Relaxed crystal structures

Ta3Bi5 (P6/mmm), relaxed in r2SCAN+rVV10:
{"group": "P6/mmm", "cell": {"a": 5.835, "c": 15.048}, "sites": [["Ta", "6i", 0.5, 0, 0.1613], ["Bi", "2c", "1/3", "2/3", 0], ["Bi", "2e", 0, 0, 0.1665], ["Bi", "2e", 0, 0, 0.4072], ["Bi", "4h", "1/3", "2/3", 0.3285]]}

Ta3Bi5 (P4/mmm), relaxed in r2SCAN+rVV10:
{"group": "P4/mmm", "cell": {"a": 3.383, "c": 19.703}, "sites": [["Ta", "1a", 0, 0, 0], ["Ta", "2h", 0.5, 0.5, 0.0751], ["Bi", "2g", 0, 0, 0.1683], ["Bi", "2g", 0, 0, 0.3397], ["Bi", "1b", 0, 0, 0.5]]}

Ta3Bi5 (P21/m), relaxed in r2SCAN+rVV10:
{"group": "P2_1/m", "cell": {"a": 4.748, "b": 4.63, "c": 104.129, "beta": 92.4}, "sites": [["Ta", "2e", 0.25, 0.25, 0], ["Ta", "2e", 0.7643, 0.25, 0.0157], ["Ta", "2e", 0.2788, 0.25, 0.0315], ["Ta", "2e", 0.7932, 0.25, 0.0472], ["Ta", "2e", 0.3075, 0.25, 0.0628], ["Ta", "2e", 0.8221, 0.25, 0.079], ["Ta", "2e", 0.3364, 0.25, 0.0945], ["Ta", "2e", 0.8496, 0.25, 0.1088], ["Ta", "2e", 0.7357, 0.25, 0.9843], ["Ta", "2e", 0.2212, 0.25, 0.9685], ["Ta", "2e", 0.7069, 0.25, 0.9528], ["Ta", "2e", 0.1926, 0.25, 0.9372], ["Ta", "2e", 0.6776, 0.25, 0.921], ["Ta", "2e", 0.1635, 0.25, 0.9055], ["Ta", "2e", 0.6504, 0.25, 0.8912], ["Bi", "2e", 0.3665, 0.25, 0.1277], ["Bi", "2e", 0.8562, 0.25, 0.1594], ["Bi", "2e", 0.9586, 0.25, 0.189], ["Bi", "2e", 0.9153, 0.25, 0.2212], ["Bi", "2e", 1.023, 0.25, 0.2516], ["Bi", "2e", 0.9785, 0.25, 0.283], ["Bi", "2e", 0.0877, 0.25, 0.3139], ["Bi", "2e", 1.0436, 0.25, 0.3449], ["Bi", "2e", 0.1541, 0.25, 0.376], ["Bi", "2e", 0.11, 0.25, 0.4069], ["Bi", "2e", 0.2212, 0.25, 0.438], ["Bi", "2e", 0.1774, 0.25, 0.4689], ["Bi", "2e", 0.2887, 0.25, 0.5001], ["Bi", "2e", 0.2451, 0.25, 0.5309], ["Bi", "2e", 0.3563, 0.25, 0.5621], ["Bi", "2e", 0.3125, 0.25, 0.5929], ["Bi", "2e", 0.4232, 0.25, 0.6241], ["Bi", "2e", 0.3786, 0.25, 0.6549], ["Bi", "2e", 0.4887, 0.25, 0.6862], ["Bi", "2e", 0.4428, 0.25, 0.7169], ["Bi", "2e", 0.5517, 0.25, 0.7484], ["Bi", "2e", 0.5051, 0.25, 0.7787], ["Bi", "2e", 0.6128, 0.25, 0.8111], ["Bi", "2e", 0.5676, 0.25, 0.8405], ["Bi", "2e", 0.1326, 0.25, 0.8723]]}

Ta3Bi5 (P-3m1), relaxed in r2SCAN+rVV10:
{"group": "P-3m1", "cell": {"a": 4.62, "c": 124.501}, "sites": [["Ta", "2d", "1/3", "2/3", 0.0038], ["Ta", "2c", 0, 0, 0.0116], ["Ta", "2d", "2/3", "1/3", 0.0193], ["Ta", "2d", "1/3", "2/3", 0.0269], ["Ta", "2c", 0, 0, 0.0347], ["Ta", "2d", "2/3", "1/3", 0.0423], ["Ta", "2d", "1/3", "2/3", 0.0502], ["Ta", "2c", 0, 0, 0.058], ["Ta", "2d", "2/3", "1/3", 0.0653], ["Ta", "2d", "1/3", "2/3", 0.0733], ["Ta", "2c", 0, 0, 0.081], ["Ta", "2d", "2/3", "1/3", 0.0883], ["Ta", "2d", "1/3", "2/3", 0.0963], ["Ta", "2c", 0, 0, 0.1041], ["Ta", "2d", "2/3", "1/3", 0.1105], ["Bi", "2d", "1/3", "2/3", 0.1205], ["Bi", "2d", "2/3", "1/3", 0.1355], ["Bi", "2c", 0, 0, 0.151], ["Bi", "2d", "1/3", "2/3", 0.1644], ["Bi", "2d", "2/3", "1/3", 0.1816], ["Bi", "2c", 0, 0, 0.1946], ["Bi", "2d", "1/3", "2/3", 0.2126], ["Bi", "2d", "2/3", "1/3", 0.2254], ["Bi", "2c", 0, 0, 0.2437], ["Bi", "2d", "1/3", "2/3", 0.2564], ["Bi", "2d", "2/3", "1/3", 0.2749], ["Bi", "2c", 0, 0, 0.2875], ["Bi", "2d", "1/3", "2/3", 0.3061], ["Bi", "2d", "2/3", "1/3", 0.3187], ["Bi", "2c", 0, 0, 0.3374], ["Bi", "2d", "1/3", "2/3", 0.35], ["Bi", "2d", "2/3", "1/3", 0.3686], ["Bi", "2c", 0, 0, 0.3812], ["Bi", "2d", "1/3", "2/3", 0.3999], ["Bi", "2d", "2/3", "1/3", 0.4125], ["Bi", "2c", 0, 0, 0.4312], ["Bi", "2d", "1/3", "2/3", 0.4438], ["Bi", "2d", "2/3", "1/3", 0.4624], ["Bi", "2c", 0, 0, 0.475], ["Bi", "2d", "1/3", "2/3", 0.4937]]}

Ta3Bi5 (P4/mmm), relaxed in r2SCAN+rVV10:
{"group": "P4/mmm", "cell": {"a": 3.27, "c": 188.617}, "sites": [["Ta", "1a", 0, 0, 0], ["Ta", "2h", 0.5, 0.5, 0.0088], ["Ta", "2g", 0, 0, 0.0176], ["Ta", "2h", 0.5, 0.5, 0.0264], ["Ta", "2g", 0, 0, 0.0353], ["Ta", "2h", 0.5, 0.5, 0.0441], ["Ta", "2g", 0, 0, 0.0529], ["Ta", "2h", 0.5, 0.5, 0.0617], ["Ta", "2g", 0, 0, 0.0706], ["Ta", "2h", 0.5, 0.5, 0.0794], ["Ta", "2g", 0, 0, 0.0881], ["Ta", "2h", 0.5, 0.5, 0.0972], ["Ta", "2g", 0, 0, 0.1058], ["Ta", "2h", 0.5, 0.5, 0.114], ["Bi", "2g", 0, 0, 0.1247], ["Bi", "2h", 0.5, 0.5, 0.1421], ["Bi", "2h", 0.5, 0.5, 0.1584], ["Bi", "2h", 0.5, 0.5, 0.1762], ["Bi", "2h", 0.5, 0.5, 0.1929], ["Bi", "2h", 0.5, 0.5, 0.2102], ["Bi", "2h", 0.5, 0.5, 0.2271], ["Bi", "2h", 0.5, 0.5, 0.2442], ["Bi", "2h", 0.5, 0.5, 0.2612], ["Bi", "2h", 0.5, 0.5, 0.2783], ["Bi", "2h", 0.5, 0.5, 0.2954], ["Bi", "2h", 0.5, 0.5, 0.3124], ["Bi", "2h", 0.5, 0.5, 0.3295], ["Bi", "2h", 0.5, 0.5, 0.3465], ["Bi", "2h", 0.5, 0.5, 0.3636], ["Bi", "2h", 0.5, 0.5, 0.3806], ["Bi", "2h", 0.5, 0.5, 0.3977], ["Bi", "2h", 0.5, 0.5, 0.4147], ["Bi", "2h", 0.5, 0.5, 0.4318], ["Bi", "2h", 0.5, 0.5, 0.4488], ["Bi", "2h", 0.5, 0.5, 0.4659], ["Bi", "2h", 0.5, 0.5, 0.483], ["Bi", "1d", 0.5, 0.5, 0.5]]}

Ta3Bi5 (P4/mmm), relaxed in r2SCAN+rVV10:
{"group": "P4/mmm", "cell": {"a": 10.837, "c": 3.642}, "sites": [["Ta", "1a", 0, 0, 0], ["Ta", "1c", 0.5, 0.5, 0], ["Ta", "4m", 0.2031, 0, 0.5], ["Bi", "2e", 0, 0.5, 0.5], ["Bi", "4j", 0.2108, 0.2108, 0], ["Bi", "4o", 0.2875, 0.5, 0.5]]}

Ta3Bi5 (Pmma), relaxed in r2SCAN+rVV10:
{"group": "Pmma", "cell": {"a": 4.635, "b": 3.256, "c": 118.977}, "sites": [["Ta", "2e", 0.25, 0, 0.0099], ["Ta", "2f", 0.75, 0.5, 0.0099], ["Ta", "2e", 0.75, 0, 0.0296], ["Ta", "2f", 0.25, 0.5, 0.0297], ["Ta", "2e", 0.25, 0, 0.0494], ["Ta", "2f", 0.75, 0.5, 0.0494], ["Ta", "2e", 0.75, 0, 0.0694], ["Ta", "2f", 0.25, 0.5, 0.0693], ["Ta", "2e", 0.25, 0, 0.0889], ["Ta", "2f", 0.75, 0.5, 0.089], ["Ta", "2e", 0.75, 0, 0.1085], ["Ta", "2f", 0.25, 0.5, 0.1083], ["Bi", "2e", 0.25, 0, 0.1288], ["Bi", "2e", 0.75, 0, 0.1492], ["Bi", "2e", 0.25, 0, 0.1671], ["Bi", "2e", 0.75, 0, 0.1871], ["Bi", "2e", 0.25, 0, 0.2054], ["Bi", "2e", 0.75, 0, 0.2249], ["Bi", "2e", 0.25, 0, 0.2436], ["Bi", "2e", 0.75, 0, 0.2627], ["Bi", "2e", 0.25, 0, 0.2817], ["Bi", "2e", 0.75, 0, 0.3005], ["Bi", "2e", 0.25, 0, 0.3197], ["Bi", "2e", 0.75, 0, 0.3385], ["Bi", "2e", 0.25, 0, 0.3577], ["Bi", "2e", 0.75, 0, 0.3765], ["Bi", "2e", 0.25, 0, 0.3956], ["Bi", "2e", 0.75, 0, 0.4146], ["Bi", "2e", 0.25, 0, 0.4335], ["Bi", "2e", 0.75, 0, 0.4526], ["Bi", "2e", 0.25, 0, 0.4714], ["Bi", "2e", 0.75, 0, 0.4906]]}

Ta3Bi5 (Cccm), relaxed in r2SCAN+rVV10:
{"group": "Cccm", "cell": {"a": 4.762, "b": 165.73, "c": 4.637}, "sites": [["Ta", "8l", 0.25, 0.005, 0], ["Ta", "8l", 0.2501, 0.0246, 0], ["Ta", "8l", 0.2499, 0.0444, 0], ["Ta", "8l", 0.25, 0.5148, 0], ["Ta", "8l", 0.2498, 0.5347, 0], ["Ta", "8l", 0.2499, 0.5534, 0], ["Bi", "8l", 0.2098, 0.6626, 0], ["Bi", "8l", 0.2101, 0.7014, 0], ["Bi", "8l", 0.2103, 0.7403, 0], ["Bi", "8l", 0.2105, 0.7792, 0], ["Bi", "8l", 0.2107, 0.8182, 0], ["Bi", "8l", 0.2105, 0.585, 0], ["Bi", "8l", 0.2129, 0.8965, 0], ["Bi", "8l", 0.2114, 0.8572, 0], ["Bi", "8l", 0.2907, 0.8762, 0], ["Bi", "8l", 0.2495, 0.0651, 0]]}
